Relaxed crystal structures

Ni8Ir18Sn (Immm), relaxed in r2SCAN:
{"group": "Immm", "cell": {"a": 8.138, "b": 11.191, "c": 7.934}, "sites": [["Sn", "2a", 0, 0, 0], ["Ni", "4e", 0.3387, 0, 0], ["Ni", "4g", 0, 0.3331, 0], ["Ni", "8n", 0.3325, 0.3336, 0], ["Ir", "4i", 0, 0, 0.3403], ["Ir", "8m", 0.3334, 0, 0.335], ["Ir", "8l", 0, 0.3335, 0.3345], ["Ir", "16o", 0.3308, 0.3308, 0.3321]]}

Ni11Ir24Sb (Pmmm), relaxed in r2SCAN:
{"group": "Pmmm", "cell": {"a": 8.139, "b": 7.433, "c": 7.919}, "sites": [["Sb", "1a", 0, 0, 0], ["Ni", "1e", 0, 0.5, 0], ["Ni", "2i", 0.3384, 0, 0], ["Ni", "2k", 0.3341, 0.5, 0], ["Ni", "4z", 0.1676, 0.2495, 0.5], ["Ni", "2p", 0.5, 0.2481, 0.5], ["Ir", "2q", 0, 0, 0.3395], ["Ir", "2r", 0, 0.5, 0.3371], ["Ir", "4w", 0.3335, 0, 0.335], ["Ir", "4x", 0.3369, 0.5, 0.3382], ["Ir", "8A", 0.1706, 0.2574, 0.1695], ["Ir", "4v", 0.5, 0.2505, 0.1652]]}

Ni8Ir18Au (Immm), relaxed in r2SCAN:
{"group": "Immm", "cell": {"a": 8.138, "b": 11.168, "c": 7.897}, "sites": [["Au", "2a", 0, 0, 0], ["Ni", "4e", 0.3382, 0, 0], ["Ni", "4g", 0, 0.3338, 0], ["Ni", "8n", 0.3336, 0.3335, 0], ["Ir", "4i", 0, 0, 0.3399], ["Ir", "8m", 0.3336, 0, 0.335], ["Ir", "8l", 0, 0.3343, 0.3344], ["Ir", "16o", 0.3306, 0.3301, 0.3319]]}

Ni11Ir24In (Pmmm), relaxed in r2SCAN:
{"group": "Pmmm", "cell": {"a": 8.138, "b": 7.438, "c": 7.904}, "sites": [["In", "1a", 0, 0, 0], ["Ni", "1e", 0, 0.5, 0], ["Ni", "2i", 0.3383, 0, 0], ["Ni", "2k", 0.3345, 0.5, 0], ["Ni", "4z", 0.1675, 0.249, 0.5], ["Ni", "2p", 0.5, 0.248, 0.5], ["Ir", "2q", 0, 0, 0.3386], ["Ir", "2r", 0, 0.5, 0.3368], ["Ir", "4w", 0.3326, 0, 0.3341], ["Ir", "4x", 0.3369, 0.5, 0.3382], ["Ir", "8A", 0.171, 0.2583, 0.1697], ["Ir", "4v", 0.5, 0.25, 0.1657]]}
